Relaxed structures from a DFT study of one Mo atom on free-standing pristine monolayer 1H-NbS2

They can include metastable forms and reference structures, such as a clean host or a free molecule. Learned potentials proposed many of the starting structures, and made any amorphous part.

A slab (MoNb16S32, net moment 3 μB), relaxed in rev-vdW-DF2:
49
Lattice="13.3287 0 0 -6.6643 11.543 0 0 0 17" pbc="T T F"
S 4.982 0.94 6.631
S 8.338 0.941 6.628
S 3.306 3.849 6.631
S 6.661 3.85 6.554
S 10.019 3.852 6.628
S 4.984 6.754 6.63
S 8.341 6.758 6.63
S 1.625 0.941 6.739
S 11.698 0.942 6.736
S -0.004 3.824 6.689
S -1.673 6.726 6.684
S 1.671 6.731 6.696
S -3.354 9.632 6.685
S 0.003 9.629 6.684
S 3.351 9.635 6.689
S 6.662 9.664 6.739
Nb 3.373 1.948 8.194
Nb 6.662 1.982 8.153
Nb 9.946 1.953 8.192
Nb -1.658 4.782 8.239
Nb 1.658 4.775 8.24
Nb 5.038 4.786 8.157
Nb 8.28 4.782 8.153
Nb 6.664 7.647 8.193
Nb -3.35 7.722 8.236
Nb -0.015 7.704 8.246
Nb 3.358 7.72 8.24
Nb -1.698 10.583 8.237
Nb 1.695 10.589 8.239
Nb 0 1.961 8.315
Nb -4.956 10.557 8.319
Nb 4.968 10.563 8.314
S 5.049 0.983 9.751
S 8.271 0.986 9.753
S 6.664 3.848 9.754
S 3.376 3.881 9.757
S 9.947 3.887 9.753
S -1.679 6.723 9.793
S 1.675 6.729 9.785
S 4.991 6.678 9.758
S 8.338 6.679 9.751
S 0.003 9.635 9.793
S 1.881 1.075 9.914
S 11.431 1.097 9.906
S -0.003 3.881 9.855
S 6.674 9.374 9.913
S -3.299 9.6 9.859
S 3.303 9.606 9.855
Mo 13.308 0.01 10.446

A slab (MoNb16S32), relaxed in rev-vdW-DF2:
49
Lattice="13.3287 0 0 -6.6643 11.543 0 0 0 17" pbc="T T F"
S 1.663 1.02 6.342
S 4.995 0.999 6.307
S 8.328 1.011 6.316
S 11.66 1.001 6.314
S -0.008 3.889 6.325
S 3.338 3.884 6.314
S 6.669 3.887 6.31
S 9.986 3.887 6.309
S -1.674 6.769 6.321
S 1.658 6.775 6.345
S 5.004 6.767 6.32
S 8.329 6.776 6.309
S -3.32 9.652 6.34
S -0.004 9.667 6.314
S 3.327 9.666 6.324
S 6.648 9.652 6.336
Nb -5.001 10.618 7.844
Nb -0.039 1.96 7.889
Nb 3.374 1.962 7.887
Nb 6.669 1.976 7.881
Nb 9.982 1.981 7.884
Nb -1.697 4.834 7.884
Nb 1.679 4.811 7.886
Nb 5.018 4.828 7.882
Nb 8.33 4.835 7.883
Nb -3.358 7.706 7.886
Nb 3.365 7.743 7.886
Nb 6.687 7.709 7.887
Nb -0.032 7.758 7.887
Nb 1.656 10.648 7.881
Nb -1.651 10.656 7.886
Nb 4.987 10.651 7.889
S -0.017 3.898 9.448
S 1.659 6.775 9.43
S 5 6.755 9.45
S 3.313 9.669 9.446
S 1.667 1.045 9.492
S 5.009 1.007 9.465
S 8.327 1.015 9.452
S 11.649 1.007 9.462
S 3.346 3.892 9.456
S 6.673 3.884 9.457
S 9.982 3.884 9.461
S -1.67 6.757 9.451
S 8.329 6.761 9.464
S -3.293 9.637 9.498
S 6.623 9.635 9.497
S 0.009 9.671 9.456
Mo -5 10.621 10.693

A slab (MoNb16S32, net moment 2 μB), relaxed in rev-vdW-DF2:
49
Lattice="13.3287 0 0 -6.6643 11.543 0 0 0 17" pbc="T T F"
S 6.998 9.424 6.363
S 3.053 9.568 6.522
S 4.945 6.58 6.604
S 8.452 6.594 6.666
S 1.584 1.043 6.847
S 6.632 3.724 6.808
S -1.626 6.73 6.802
S 1.641 6.722 6.771
S -3.259 9.646 6.757
S 4.953 0.988 6.931
S 3.303 3.747 6.854
S 10.032 3.759 6.944
S -0.03 3.877 6.857
S -0.012 9.683 6.869
S 8.396 0.996 6.986
S 11.666 0.892 7.466
Nb 5.113 9.972 7.575
Nb 6.666 7.482 8.095
Nb 3.418 7.656 8.217
Nb 4.993 4.789 8.331
Nb 8.26 4.785 8.334
Nb -3.332 7.709 8.291
Nb -4.969 10.576 8.257
Nb -1.652 4.858 8.422
Nb 1.702 4.853 8.376
Nb 0.023 7.716 8.371
Nb -1.707 10.598 8.437
Nb 1.698 10.603 8.426
Nb 3.212 1.895 8.484
Nb 6.644 1.94 8.499
Nb 0.101 2.116 8.562
Nb 9.919 2.008 8.736
S 6.726 9.373 9.642
S 3.647 9.803 9.711
Mo 5.657 11.438 9.651
S 5.023 6.73 9.812
S 8.292 6.75 9.809
S -1.683 6.827 9.925
S 1.758 6.848 9.88
S -3.404 9.593 9.896
S 4.922 0.956 10.021
S 3.337 3.862 9.955
S 6.619 3.878 9.966
S 0.085 4.056 10.041
S 9.912 4.111 10.021
S 0.029 9.654 9.958
S 1.403 0.718 10.137
S 8.25 0.909 10.124
S 11.473 1.759 10.637

A slab (MoNb16S32, net moment 2 μB), relaxed in rev-vdW-DF2:
49
Lattice="13.3287 0 0 -6.6643 11.543 0 0 0 17" pbc="T T F"
S 3.57 3.678 6.126
S 1.585 6.904 6.247
S 1.658 0.818 6.334
S 5.007 0.879 6.399
S 11.566 0.903 6.396
S 5.065 6.712 6.372
S 3.32 9.579 6.424
S 8.355 0.942 6.469
S 6.79 3.798 6.457
S 8.383 6.682 6.522
S 6.707 9.535 6.453
S -0.066 9.571 6.483
S -3.356 9.53 6.552
S 10.101 3.851 6.711
S -1.704 6.577 6.719
S -0.055 3.818 7.215
Nb 2.06 4.9 7.412
Mo 0.013 1.547 7.863
Nb 3.31 1.838 7.885
Nb 5.075 4.788 7.911
Nb 3.37 7.599 7.917
Nb 6.624 1.849 8.002
Nb 6.666 7.642 8.033
Nb 1.632 10.547 7.992
Nb 5.023 10.521 7.953
Nb 10.007 1.846 8.096
Nb 8.324 4.802 8.126
Nb -0.015 7.68 8.071
Nb -5.049 10.583 8.062
Nb -1.715 10.589 8.052
Nb -3.408 7.654 8.176
Nb -1.778 4.818 8.572
S 3.305 3.843 9.383
S 1.628 6.48 9.39
S 11.708 0.872 9.546
Nb 0.897 3.488 9.536
S 4.971 6.663 9.532
S 3.314 9.525 9.496
S 8.281 0.889 9.595
S 4.914 0.993 9.558
S 1.622 1.085 9.64
S 6.597 3.79 9.569
S -0.022 9.603 9.599
S 6.635 9.563 9.584
S -3.381 9.652 9.645
S 8.256 6.71 9.703
S 9.778 3.672 9.791
S -1.67 6.918 9.799
S -0.788 4.204 10.874

A slab (MoNb16S32, net moment 2 μB), relaxed in rev-vdW-DF2:
49
Lattice="13.3287 0 0 -6.6643 11.543 0 0 0 17" pbc="T T F"
S 1.937 0.79 6.756
S 11.416 0.817 6.808
S -0.011 4.114 6.807
S 5.019 0.961 6.901
S 8.304 0.958 6.896
S 3.338 3.831 6.905
S 9.979 3.844 6.911
S 6.653 3.851 6.887
S -1.688 6.737 6.896
S 1.68 6.738 6.911
S 5.011 6.712 6.869
S 8.31 6.721 6.887
S -3.333 9.58 6.902
S -0.008 9.609 6.909
S 3.323 9.584 6.912
S 6.669 9.601 6.905
Mo 0.028 1.895 7.274
Nb 3.361 1.915 8.481
Nb 9.932 1.935 8.483
Nb 6.663 1.963 8.458
Nb -1.721 4.839 8.483
Nb 1.72 4.807 8.482
Nb 5.02 4.834 8.468
Nb 8.286 4.821 8.468
Nb 3.391 7.647 8.459
Nb 6.641 7.643 8.469
Nb -3.378 7.655 8.458
Nb -0.007 7.666 8.46
Nb -4.989 10.538 8.481
Nb 5.015 10.514 8.483
Nb -1.682 10.577 8.46
Nb 1.675 10.58 8.46
Nb 0.025 1.896 9.713
S 5.038 0.959 10.024
S 8.284 0.955 10.031
S 6.653 3.844 10.043
S 9.974 3.846 10.048
S 8.316 6.724 10.043
S -1.695 6.755 10.032
S 1.686 6.755 10.017
S -3.321 9.565 10.024
S -0.009 9.61 10.01
S 3.311 9.57 10.017
S 3.343 3.833 10.053
S 5.006 6.715 10.063
S 6.67 9.595 10.054
S 1.985 0.764 10.244
S 11.367 0.787 10.2
S -0.009 4.17 10.199

A slab (MoNb16S32, net moment 2 μB), relaxed in rev-vdW-DF2:
49
Lattice="13.3287 0 0 -6.6643 11.543 0 0 0 17" pbc="T T F"
S 1.669 1.004 6.329
S 11.654 1.007 6.336
S -3.285 9.608 6.315
S 3.279 9.61 6.316
S 6.659 9.551 6.29
S 0.002 9.656 6.343
S 4.992 0.99 6.376
S 8.326 0.991 6.37
S 0.001 3.879 6.385
S 3.351 3.878 6.373
S 6.658 3.91 6.399
S 9.973 3.877 6.373
S -1.669 6.739 6.422
S 1.666 6.742 6.425
S 5.074 6.81 6.53
S 8.252 6.811 6.536
Nb -5.03 10.58 7.773
Nb 5.022 10.58 7.777
Nb 0.005 1.936 7.914
Nb 3.339 1.962 7.93
Nb 6.667 1.964 7.933
Nb 9.98 1.96 7.93
Nb -1.656 10.565 7.914
Nb 1.664 10.584 7.914
Nb -1.69 4.784 7.955
Nb 1.693 4.788 7.957
Nb 4.993 4.816 7.985
Nb 8.331 4.809 7.982
Nb -3.336 7.762 7.983
Nb -0.009 7.753 7.956
Nb 3.352 7.766 7.981
Nb 6.664 7.89 8.193
S 1.67 0.937 9.53
S 11.661 0.939 9.528
S 4.994 0.973 9.472
S 8.325 0.975 9.479
S 0 3.816 9.505
S 3.33 3.837 9.538
S 9.996 3.836 9.535
S 6.66 3.852 9.539
S -1.649 6.731 9.509
S 1.644 6.738 9.504
S -3.392 9.674 9.471
S 0.001 9.67 9.519
S 3.38 9.676 9.473
S 4.915 6.702 9.57
S 8.407 6.696 9.567
Mo 6.664 10.781 9.851
S 6.657 8.78 10.71

A slab (MoNb16S32, net moment 2 μB), relaxed in rev-vdW-DF2:
49
Lattice="13.3287 0 0 -6.6643 11.543 0 0 0 17" pbc="T T F"
S 1.713 1.168 6.223
S 11.612 1.17 6.22
S -3.203 9.491 6.3
S 3.199 9.496 6.3
S 5.026 1.06 6.388
S 8.295 1.067 6.384
S 0 3.907 6.403
S -1.696 6.716 6.45
S 1.689 6.716 6.448
S 0.001 9.604 6.364
S 3.391 3.932 6.5
S 6.662 3.933 6.548
S 9.932 3.933 6.503
S 5.101 6.794 6.718
S 8.223 6.797 6.716
S 6.665 9.554 7.158
Nb -4.692 10.833 7.623
Nb 4.692 10.835 7.62
Nb -0.002 1.961 7.893
Nb -1.627 10.655 7.892
Nb 1.622 10.662 7.889
Nb 6.661 1.935 8.03
Nb 9.966 1.947 7.978
Nb 3.363 1.953 7.979
Nb -1.641 4.782 8.024
Nb 1.645 4.789 8.025
Nb 0.001 7.668 7.963
Nb -3.287 7.692 8.063
Nb 3.288 7.695 8.061
Nb 5.008 4.791 8.165
Nb 8.309 4.793 8.164
Nb 6.663 7.619 8.574
S -3.331 9.691 9.439
S 3.325 9.694 9.433
Mo 6.662 10.604 9.412
S 1.58 0.886 9.531
S 11.743 0.886 9.529
S 4.98 0.956 9.544
S 8.344 0.96 9.545
S 0.002 9.64 9.469
S 0.001 3.779 9.556
S 3.274 3.797 9.62
S 10.048 3.797 9.616
S -1.622 6.725 9.59
S 1.614 6.727 9.591
S 6.662 3.796 9.697
S 4.776 6.661 9.794
S 8.546 6.66 9.797
S 6.658 8.852 10.78

A slab (MoNb16S32, net moment 2 μB), relaxed in rev-vdW-DF2:
49
Lattice="13.3287 0 0 -6.6643 11.543 0 0 0 17" pbc="T T F"
S -3.428 8.775 6.118
S -1.523 6.641 7.182
S 8.07 6.64 7.196
S 1.77 0.851 7.334
S -0.001 3.787 7.332
S 9.938 3.802 7.292
S 11.598 0.973 7.396
S 3.319 3.76 7.429
S 6.584 3.824 7.424
S 1.635 6.723 7.376
S 4.904 6.732 7.385
S 6.597 9.708 7.428
S 8.249 0.976 7.455
S 3.236 9.654 7.475
Nb -3.158 10.576 7.465
S 4.99 0.953 7.635
S -0.282 9.717 7.612
Nb -3.383 7.598 8.422
Nb -1.733 4.772 8.811
Nb -0.004 1.873 8.912
Nb 9.95 1.95 8.948
Nb 1.642 4.755 8.925
Nb 8.318 4.824 8.866
Nb -0.018 7.677 8.911
Nb 6.594 7.751 8.887
Nb 4.918 4.823 8.985
Nb 3.275 7.688 8.983
Nb 4.946 10.634 9.023
Nb 3.241 1.954 9.107
Nb 6.687 2.007 9.087
Nb 1.597 10.659 9.059
Mo -5.327 10.772 9.103
Nb -1.371 10.886 9.624
S -3.386 9.606 9.782
S -1.823 6.784 10.273
S 8.379 6.836 10.282
S -0.089 3.863 10.43
S 11.615 1.043 10.525
S 9.982 3.918 10.458
S 6.684 3.993 10.535
S 1.592 6.695 10.499
S 4.982 6.774 10.513
S 1.535 1.015 10.649
S 8.347 1.022 10.614
S 3.259 3.905 10.583
S 3.288 9.631 10.556
S 6.558 9.575 10.583
S 0.114 9.448 10.749
S 4.966 1.273 10.882

A slab (MoNb16S32), relaxed in rev-vdW-DF2:
49
Lattice="13.3287 0 0 -6.6643 11.543 0 0 0 17" pbc="T T F"
Mo 4.996 10.583 6.305
S 1.677 0.966 7.534
S 4.992 0.977 7.549
S 8.318 0.969 7.533
S 11.663 1.006 7.508
S 3.341 3.844 7.535
S 6.649 3.847 7.547
S 0.015 3.854 7.546
S 9.981 3.857 7.547
S 1.668 6.716 7.548
S 5 6.722 7.535
S -3.322 9.632 7.548
S -0.016 9.629 7.546
S 3.294 9.598 7.505
S 6.702 9.597 7.499
S -1.671 6.735 7.566
S 8.324 6.717 7.551
Nb 0.042 1.92 9.113
Nb 3.333 1.944 9.117
Nb 6.654 1.934 9.116
Nb 9.955 1.922 9.11
Nb -1.659 4.773 9.112
Nb 1.694 4.79 9.116
Nb 4.984 4.797 9.117
Nb 8.309 4.79 9.117
Nb -3.36 7.713 9.112
Nb 0.034 7.708 9.111
Nb 3.357 7.664 9.112
Nb 6.637 7.673 9.114
Nb -4.991 10.615 9.113
Nb -1.662 10.607 9.116
Nb 1.649 10.616 9.109
Nb 5 10.579 9.157
S 1.664 0.959 10.692
S 4.992 0.971 10.68
S 8.329 0.961 10.687
S 11.659 0.981 10.657
S 0.006 3.847 10.68
S 3.335 3.847 10.695
S 6.653 3.849 10.683
S 9.992 3.847 10.679
S -1.671 6.736 10.653
S 1.67 6.728 10.677
S 4.999 6.737 10.692
S 8.321 6.73 10.677
S -3.335 9.629 10.678
S -0.002 9.625 10.677
S 3.314 9.613 10.659
S 6.675 9.614 10.666

A slab (MoNb16S32, net moment 2 μB), relaxed in rev-vdW-DF2:
49
Lattice="13.3287 0 0 -6.6643 11.543 0 0 0 17" pbc="T T F"
S -3.269 9.101 6.204
S 6.683 9.216 6.343
S 1.592 1.105 6.937
S 8.283 6.546 6.888
S -1.48 6.673 7.102
S 4.811 6.733 7.118
S 6.597 3.74 7.186
S 10.005 3.744 7.181
S -0.041 3.849 7.171
S 3.313 3.834 7.169
S 1.647 6.813 7.264
S 11.733 0.759 7.447
S 8.311 0.918 7.424
S 4.883 0.735 7.533
S -0.093 9.707 7.643
S 3.329 9.729 7.575
Nb -3.647 10.73 7.7
Mo 6.92 10.767 7.879
Nb -3.339 7.581 8.303
Nb 6.647 7.657 8.389
Nb 8.303 4.793 8.646
Nb -1.711 4.782 8.735
Nb 1.635 4.82 8.745
Nb 4.992 4.805 8.724
Nb 0.006 2.1 8.82
Nb 3.229 2.111 8.84
Nb 6.619 1.974 8.905
Nb 9.966 2.007 8.909
Nb 0.014 7.643 8.907
Nb 3.279 7.686 8.887
Nb 1.624 10.676 9.112
Nb 4.633 10.851 9.476
Nb -1.306 10.825 9.619
S -3.301 9.556 9.747
S 1.625 0.478 9.811
S 6.595 9.581 9.879
S 8.323 6.844 9.999
S -1.848 6.777 10.199
S 5.122 6.791 10.211
S 6.668 3.978 10.323
S 9.922 3.983 10.337
S -0.012 3.932 10.368
S 3.288 3.946 10.362
S 1.657 6.65 10.421
S 8.288 1.108 10.544
S 4.901 1.297 10.695
S 11.644 1.278 10.669
S 3.189 9.443 10.719
S 0.109 9.399 10.796
